Relaxed structures from a DFT study of the step N-H* + Hf(MeCp)2Me(OMe) → N-Hf(MeCp)2(OMe)* + CH4 on β-Si3N4(0001) with 6.0 NH2 and 6.0 NH per nm²

They can include metastable forms, forms that only their symmetry keeps from distorting, and reference structures, such as a clean host or a free molecule. Many lattices were held, and may come from another functional. Learned potentials proposed many of the starting structures, and made any amorphous part.

A slab (13 C, 61 H, 1 Hf, 69 N, 1 O and 45 Si atoms), relaxed in r2SCAN+rVV10 with the first 60 atoms held:
190
Lattice="13.1581 0 0 -6.5791 11.3953 0 0 0 24" pbc="T T F"
H 10.907 0.976 4.75
H 6.859 1.361 4.75
H 1.971 1.461 4.75
H 4.328 4.775 4.75
H 0.28 5.159 4.75
H 8.55 5.26 4.75
H -2.251 8.573 4.75
H 6.859 8.958 4.75
H 1.971 9.058 4.75
H 4.546 1.866 5.11
H -0.657 2.727 5.11
H 9.268 3.005 5.109
H -2.033 5.664 5.11
H 5.922 6.525 5.11
H 2.69 6.803 5.109
H 4.546 9.463 5.11
H -0.657 10.323 5.11
H -3.89 10.602 5.109
N 8.772 0 5.947
Si 10.487 0.212 5.947
Si 7.731 1.378 5.947
Si 1.52 2.207 5.947
N -0.203 2.392 5.947
N 4.609 2.426 5.947
N 8.752 2.779 5.947
N 2.193 3.798 5.947
Si 3.908 4.011 5.947
Si 1.152 5.177 5.947
Si 8.099 6.006 5.947
N -1.97 6.225 5.947
N 6.376 6.19 5.947
N 2.173 6.577 5.947
N -4.386 7.597 5.947
Si -2.672 7.809 5.947
Si 7.731 8.975 5.947
Si 1.52 9.804 5.947
N -0.203 9.989 5.947
N 4.609 10.023 5.947
N -4.406 10.375 5.947
N 4.386 0 7.399
N 10.985 1.02 7.399
N 1.97 1.372 7.399
N 6.782 1.406 7.399
Si 5.059 1.591 7.399
Si -1.152 2.42 7.399
Si 9.251 3.586 7.399
N -2.193 3.798 7.399
N 4.406 4.818 7.399
N 0.203 5.205 7.399
N 8.549 5.171 7.399
Si -1.52 5.39 7.399
Si 5.427 6.218 7.399
Si 2.672 7.384 7.399
N 4.386 7.597 7.399
N -2.173 8.617 7.399
N 1.97 8.969 7.399
N 6.782 9.003 7.399
Si 5.059 9.188 7.399
Si -1.152 10.017 7.399
Si -3.908 11.183 7.399
Si 10.49 0.199 8.847
N -0.217 2.395 8.843
N 4.616 2.414 8.844
N 8.762 2.789 8.843
N -1.963 6.21 8.844
N 6.358 6.19 8.845
N 2.18 6.595 8.85
Si -2.665 7.796 8.846
Si 7.737 8.987 8.848
N -0.218 9.987 8.844
N 4.611 10.007 8.843
N -4.4 10.389 8.841
Si 7.739 1.386 8.852
Si 1.506 2.21 8.85
N 2.191 3.802 8.883
Si 3.912 3.998 8.85
Si 1.158 5.193 8.853
Si 8.084 6.006 8.85
N -4.387 7.596 8.879
Si 1.506 9.798 8.868
N 2.192 11.391 8.879
N 10.993 1.003 10.295
N 1.956 1.378 10.302
N 6.795 1.424 10.304
Si 5.078 1.587 10.305
Si -1.161 2.407 10.303
Si 9.247 3.598 10.305
N 4.41 4.798 10.306
N 0.216 5.226 10.311
N 8.527 5.169 10.302
Si -1.506 5.386 10.307
Si 5.412 6.204 10.304
Si 2.659 7.404 10.316
N -2.167 8.599 10.295
N 1.936 8.97 10.339
N 6.788 9.017 10.296
Si 5.069 9.181 10.302
Si -1.162 10.007 10.304
Si -3.91 11.2 10.299
N 4.386 0.002 10.392
N -2.192 3.798 10.399
N 4.381 7.594 10.405
N -0.154 2.418 11.683
N 4.574 2.448 11.692
N 8.752 2.73 11.691
N 6.413 6.212 11.689
N -2.028 6.25 11.689
N 2.191 6.513 11.706
Si -2.703 7.822 11.745
Si 7.726 8.962 11.749
N -0.169 10.038 11.693
N 4.549 10.045 11.682
N -4.404 10.321 11.675
Si 10.469 0.229 11.752
Si 7.726 1.364 11.768
Si 1.539 2.205 11.766
Si 3.903 4.015 11.766
Si 1.146 5.154 11.771
Si 8.108 6 11.761
Si 1.526 9.81 11.829
N 8.77 0.005 11.904
N 2.198 3.794 11.935
N 8.757 7.589 11.911
H 2.981 6.399 12.345
H -3.638 10.25 12.349
H -0.5 10.753 12.343
H 4.164 1.814 12.379
H 9.514 2.669 12.368
H -0.497 3.088 12.372
H -2.481 5.618 12.352
H 6.097 6.919 12.354
H 4.105 9.426 12.36
H 1.911 7.999 13.093
N -2.277 8.77 13.112
N 6.72 8.907 13.145
N 10.915 1.119 13.159
N 6.753 1.269 13.195
N 2.102 1.368 13.171
N 4.342 4.926 13.174
N 0.13 5.079 13.166
N 8.677 5.176 13.17
H -1.3 9.026 13.154
H 6.049 9.658 13.242
H 1.805 0.408 13.286
H 11.899 1.306 13.3
H 8.379 4.218 13.298
H 5.326 5.139 13.281
H -0.587 5.786 13.252
N 1.984 9.007 13.282
H 6.116 2.027 13.399
H 4.521 7.871 13.92
H 10.475 0.726 13.981
H 7.283 0.972 14.009
H 2.015 1.892 14.032
H 3.959 4.546 14.031
H 0.609 4.911 14.041
H 8.599 5.71 14.026
H -2.618 8.448 14.008
H 7.182 8.698 14.019
H -0.39 7.659 14.584
H -0.84 10.335 14.65
C 4.261 8.094 14.942
Hf 2.096 9.349 15.336
H 5.197 10.089 15.29
C -0.188 8.324 15.411
C -0.412 9.728 15.436
O 2.395 11.284 15.397
H 9.198 1.926 15.517
H 3.023 6.339 15.517
C 4.622 9.251 15.664
C 3.462 7.291 15.785
C 9.489 1.012 16.05
H 10.588 0.987 16.087
H 6.697 0.95 16.375
C 0.409 7.961 16.631
C 0.015 10.223 16.687
H 0.708 6.963 16.917
C 3.375 7.939 17.045
C 4.078 9.158 16.976
H 9.123 1.082 17.081
C 6.445 0.233 17.161
C 0.556 9.141 17.413
H 5.408 0.423 17.456
H 4.867 10.984 17.782
H 2.856 7.567 17.917
H 7.077 0.436 18.028
C 4.272 10.126 18.099
H 0.978 9.201 18.408
H 3.323 10.507 18.491
H 4.797 9.648 18.933

A slab (13 C, 61 H, 1 Hf, 69 N, 1 O and 45 Si atoms), relaxed in rev-vdW-DF2 with the first 60 atoms held:
190
Lattice="13.1581 0 0 -6.5791 11.3953 0 0 0 24" pbc="T T F"
H 10.907 0.976 4.75
H 6.859 1.361 4.75
H 1.971 1.461 4.75
H 4.328 4.775 4.75
H 0.28 5.159 4.75
H 8.55 5.26 4.75
H -2.251 8.573 4.75
H 6.859 8.958 4.75
H 1.971 9.058 4.75
H 4.546 1.866 5.11
H -0.657 2.727 5.11
H 9.268 3.005 5.109
H -2.033 5.664 5.11
H 5.922 6.525 5.11
H 2.69 6.803 5.109
H 4.546 9.463 5.11
H -0.657 10.323 5.11
H -3.89 10.602 5.109
N 8.772 0 5.947
Si 10.487 0.212 5.947
Si 7.731 1.378 5.947
Si 1.52 2.207 5.947
N -0.203 2.392 5.947
N 4.609 2.426 5.947
N 8.752 2.779 5.947
N 2.193 3.798 5.947
Si 3.908 4.011 5.947
Si 1.152 5.177 5.947
Si 8.099 6.006 5.947
N -1.97 6.225 5.947
N 6.376 6.19 5.947
N 2.173 6.577 5.947
N -4.386 7.597 5.947
Si -2.672 7.809 5.947
Si 7.731 8.975 5.947
Si 1.52 9.804 5.947
N -0.203 9.989 5.947
N 4.609 10.023 5.947
N -4.406 10.375 5.947
N 4.386 0 7.399
N 10.985 1.02 7.399
N 1.97 1.372 7.399
N 6.782 1.406 7.399
Si 5.059 1.591 7.399
Si -1.152 2.42 7.399
Si 9.251 3.586 7.399
N -2.193 3.798 7.399
N 4.406 4.818 7.399
N 0.203 5.205 7.399
N 8.549 5.171 7.399
Si -1.52 5.39 7.399
Si 5.427 6.218 7.399
Si 2.672 7.384 7.399
N 4.386 7.597 7.399
N -2.173 8.617 7.399
N 1.97 8.969 7.399
N 6.782 9.003 7.399
Si 5.059 9.188 7.399
Si -1.152 10.017 7.399
Si -3.908 11.183 7.399
Si 10.492 0.205 8.863
Si 7.732 1.385 8.867
Si 1.511 2.205 8.866
N -0.217 2.397 8.855
N 4.613 2.413 8.856
N 8.764 2.787 8.855
N 2.191 3.802 8.9
Si 3.915 4.004 8.866
Si 1.151 5.192 8.87
Si 8.088 6 8.866
N -1.964 6.209 8.858
N 6.359 6.192 8.858
N 2.181 6.595 8.863
N -4.386 7.596 8.897
Si -2.662 7.803 8.862
Si 7.731 8.986 8.863
Si 1.511 9.792 8.885
N -0.217 9.988 8.857
N 4.608 10.006 8.855
N -4.399 10.388 8.854
N 2.192 11.39 8.897
N 10.999 1.001 10.323
N 1.953 1.375 10.331
N 6.794 1.431 10.333
Si 5.071 1.593 10.33
Si -1.152 2.41 10.329
Si 9.245 3.589 10.33
N 4.415 4.796 10.335
N 0.216 5.232 10.341
N 8.523 5.165 10.331
Si -1.512 5.392 10.334
Si 5.42 6.207 10.33
Si 2.656 7.396 10.344
N -2.161 8.597 10.323
N 6.786 9.022 10.324
Si 5.061 9.187 10.328
Si -1.152 10.009 10.331
Si -3.912 11.191 10.325
N 4.387 0.001 10.414
N -2.191 3.798 10.421
N 4.381 7.594 10.429
N 1.93 8.966 10.372
N -0.158 2.421 11.73
N 4.574 2.441 11.74
N 8.758 2.734 11.739
N -2.027 6.244 11.738
N 6.407 6.214 11.737
N -0.174 10.043 11.744
N 4.549 10.04 11.731
N -4.4 10.325 11.722
Si 10.474 0.236 11.795
Si 7.717 1.368 11.811
Si 1.542 2.197 11.81
Si 3.909 4.02 11.81
Si 1.139 5.157 11.817
Si 8.109 5.991 11.805
N 2.195 6.518 11.758
Si -2.699 7.827 11.787
Si 7.719 8.964 11.791
Si 1.529 9.803 11.879
N 8.77 0.007 11.95
N 2.198 3.795 11.984
N 8.756 7.588 11.956
H 4.138 1.798 12.419
H 9.541 2.653 12.408
H -0.496 3.118 12.412
H -2.504 5.604 12.395
H 3.005 6.383 12.387
H 6.099 6.95 12.392
H 4.079 9.413 12.4
H -3.614 10.232 12.388
H -0.498 10.787 12.382
H 1.949 7.984 13.148
N 10.914 1.142 13.208
N 6.734 1.262 13.246
N 2.121 1.36 13.224
N 4.342 4.945 13.226
N 0.113 5.065 13.221
N 8.695 5.169 13.225
N -2.285 8.794 13.159
N 6.704 8.895 13.195
H -1.302 9.067 13.194
H 1.832 0.387 13.337
H 11.905 1.342 13.345
H 5.333 5.169 13.332
H -0.614 5.776 13.309
N 2.002 9.002 13.344
H 6.026 9.653 13.289
H 6.083 2.021 13.444
H 8.407 4.199 13.352
H 10.476 0.737 14.038
H 4.53 7.851 14.008
H 7.279 0.981 14.068
H 2.023 1.889 14.092
H 3.953 4.561 14.09
H 0.604 4.901 14.101
H 8.606 5.711 14.086
H -2.624 8.46 14.062
H 7.185 8.698 14.073
H -0.386 7.674 14.632
H -0.837 10.367 14.706
C 4.261 8.084 15.035
Hf 2.103 9.361 15.41
H 5.224 10.08 15.379
C -0.187 8.342 15.468
C -0.411 9.751 15.498
O 2.409 11.305 15.47
H 9.19 1.961 15.61
H 3 6.331 15.615
C 4.631 9.245 15.756
C 3.449 7.288 15.881
C 9.491 1.037 16.139
H 10.599 1.023 16.183
H 6.647 0.985 16.454
C 0.403 7.972 16.696
C 0.009 10.243 16.759
H 0.697 6.964 16.984
C 3.362 7.945 17.142
C 4.08 9.162 17.072
C 6.419 0.252 17.244
H 9.115 1.094 17.177
C 0.545 9.153 17.486
H 5.374 0.422 17.557
H 4.88 10.997 17.876
H 2.837 7.576 18.021
H 7.062 0.466 18.113
C 4.293 10.126 18.2
H 0.961 9.209 18.493
H 3.343 10.5 18.621
H 4.843 9.642 19.025

A slab (13 C, 61 H, 1 Hf, 69 N, 1 O and 45 Si atoms), relaxed in PBEsol with the first 60 atoms held:
190
Lattice="13.1581 0 0 -6.5791 11.3953 0 0 0 24" pbc="T T F"
H 10.907 0.976 4.75
H 6.859 1.361 4.75
H 1.971 1.461 4.75
H 4.328 4.775 4.75
H 0.28 5.159 4.75
H 8.55 5.26 4.75
H -2.251 8.573 4.75
H 6.859 8.958 4.75
H 1.971 9.058 4.75
H 4.546 1.866 5.11
H -0.657 2.727 5.11
H 9.268 3.005 5.109
H -2.033 5.664 5.11
H 5.922 6.525 5.11
H 2.69 6.803 5.109
H 4.546 9.463 5.11
H -0.657 10.323 5.11
H -3.89 10.602 5.109
N 8.772 0 5.947
Si 10.487 0.212 5.947
Si 7.731 1.378 5.947
Si 1.52 2.207 5.947
N -0.203 2.392 5.947
N 4.609 2.426 5.947
N 8.752 2.779 5.947
N 2.193 3.798 5.947
Si 3.908 4.011 5.947
Si 1.152 5.177 5.947
Si 8.099 6.006 5.947
N -1.97 6.225 5.947
N 6.376 6.19 5.947
N 2.173 6.577 5.947
N -4.386 7.597 5.947
Si -2.672 7.809 5.947
Si 7.731 8.975 5.947
Si 1.52 9.804 5.947
N -0.203 9.989 5.947
N 4.609 10.023 5.947
N -4.406 10.375 5.947
N 4.386 0 7.399
N 10.985 1.02 7.399
N 1.97 1.372 7.399
N 6.782 1.406 7.399
Si 5.059 1.591 7.399
Si -1.152 2.42 7.399
Si 9.251 3.586 7.399
N -2.193 3.798 7.399
N 4.406 4.818 7.399
N 0.203 5.205 7.399
N 8.549 5.171 7.399
Si -1.52 5.39 7.399
Si 5.427 6.218 7.399
Si 2.672 7.384 7.399
N 4.386 7.597 7.399
N -2.173 8.617 7.399
N 1.97 8.969 7.399
N 6.782 9.003 7.399
Si 5.059 9.188 7.399
Si -1.152 10.017 7.399
Si -3.908 11.183 7.399
N -0.214 2.4 8.849
N 8.764 2.783 8.849
N 4.605 10.008 8.849
N -4.397 10.384 8.848
Si 10.491 0.207 8.857
Si 7.732 1.384 8.86
Si 1.512 2.206 8.86
N 4.609 2.414 8.851
N 2.191 3.802 8.9
Si 3.914 4.005 8.86
Si 1.151 5.191 8.864
Si 8.089 6.001 8.86
N -1.968 6.211 8.851
N 6.362 6.195 8.851
N 2.182 6.591 8.858
N -4.387 7.596 8.897
Si -2.663 7.803 8.856
Si 7.731 8.985 8.857
Si 1.513 9.793 8.88
N -0.214 9.99 8.851
N 2.192 11.391 8.896
N 11.008 1.004 10.311
N 1.95 1.366 10.318
N 6.786 1.436 10.317
Si 5.063 1.594 10.322
Si -1.149 2.416 10.321
Si 9.248 3.583 10.321
N 4.423 4.8 10.321
N 0.209 5.239 10.327
N 8.521 5.157 10.317
Si -1.519 5.393 10.325
Si 5.424 6.214 10.32
Si 2.66 7.391 10.336
N -2.154 8.6 10.312
N 6.78 9.029 10.311
Si 5.055 9.189 10.319
Si -1.147 10.014 10.322
Si -3.909 11.185 10.318
N 4.387 0 10.408
N -2.192 3.798 10.413
N 4.381 7.595 10.419
N 1.932 8.96 10.359
N -0.154 2.441 11.722
N 4.553 2.437 11.73
N 8.771 2.717 11.726
N -2.047 6.239 11.728
N 6.413 6.237 11.726
N 2.204 6.514 11.749
N 4.533 10.038 11.721
N -0.167 10.051 11.734
N -4.386 10.312 11.716
Si 10.467 0.239 11.773
Si 7.717 1.359 11.784
Si 1.545 2.204 11.787
Si 3.903 4.024 11.787
Si 1.14 5.158 11.795
Si 8.113 5.996 11.781
Si -2.702 7.829 11.767
Si 7.718 8.96 11.77
N 8.768 0.004 11.933
N 8.756 7.59 11.944
Si 1.535 9.799 11.86
N 2.196 3.799 11.968
H -2.596 5.607 12.348
H 6.148 7.033 12.34
H -3.569 10.148 12.342
H -0.447 10.85 12.339
H 4.037 1.802 12.369
H 9.584 2.566 12.357
H -0.445 3.206 12.361
H 3.031 6.33 12.353
H 3.998 9.418 12.357
H 2.011 7.972 13.079
N -2.274 8.825 13.107
N 6.665 8.883 13.137
H -1.3 9.152 13.064
H 5.934 9.604 13.143
H 1.923 0.337 13.174
N 6.701 1.244 13.185
N 10.911 1.18 13.152
N 2.15 1.338 13.16
H 11.895 1.455 13.213
H 8.495 4.141 13.183
N 4.355 4.981 13.164
N 0.077 5.06 13.158
N 8.722 5.141 13.159
H 5.339 5.274 13.161
H -0.7 5.73 13.151
H 5.991 1.969 13.308
N 2.039 8.989 13.304
H 10.532 0.795 14.02
H 7.216 1.012 14.039
H 4.572 7.888 13.998
H -2.545 8.506 14.037
H 7.108 8.753 14.046
H 2.001 1.79 14.063
H 4.071 4.588 14.062
H 0.52 4.962 14.071
H 8.586 5.604 14.058
H -0.365 7.703 14.499
H -0.781 10.387 14.632
C 4.275 8.106 15.023
C -0.169 8.343 15.361
Hf 2.113 9.337 15.37
C -0.377 9.75 15.422
H 5.216 10.102 15.403
O 2.413 11.275 15.444
H 9.323 1.911 15.552
H 3.022 6.334 15.554
C 3.457 7.293 15.842
C 4.621 9.258 15.764
C 9.548 0.974 16.1
H 10.655 0.893 16.177
H 6.77 0.947 16.447
C 0.402 7.938 16.584
C 0.033 10.209 16.698
H 0.687 6.92 16.852
H 9.153 1.081 17.131
C 3.338 7.933 17.105
C 4.049 9.155 17.066
C 6.478 0.205 17.209
C 0.546 9.095 17.402
H 5.429 0.415 17.486
H 4.81 10.989 17.902
H 2.794 7.551 17.97
H 7.095 0.373 18.107
C 4.229 10.104 18.205
H 0.953 9.124 18.416
H 3.267 10.463 18.614
H 4.772 9.618 19.035
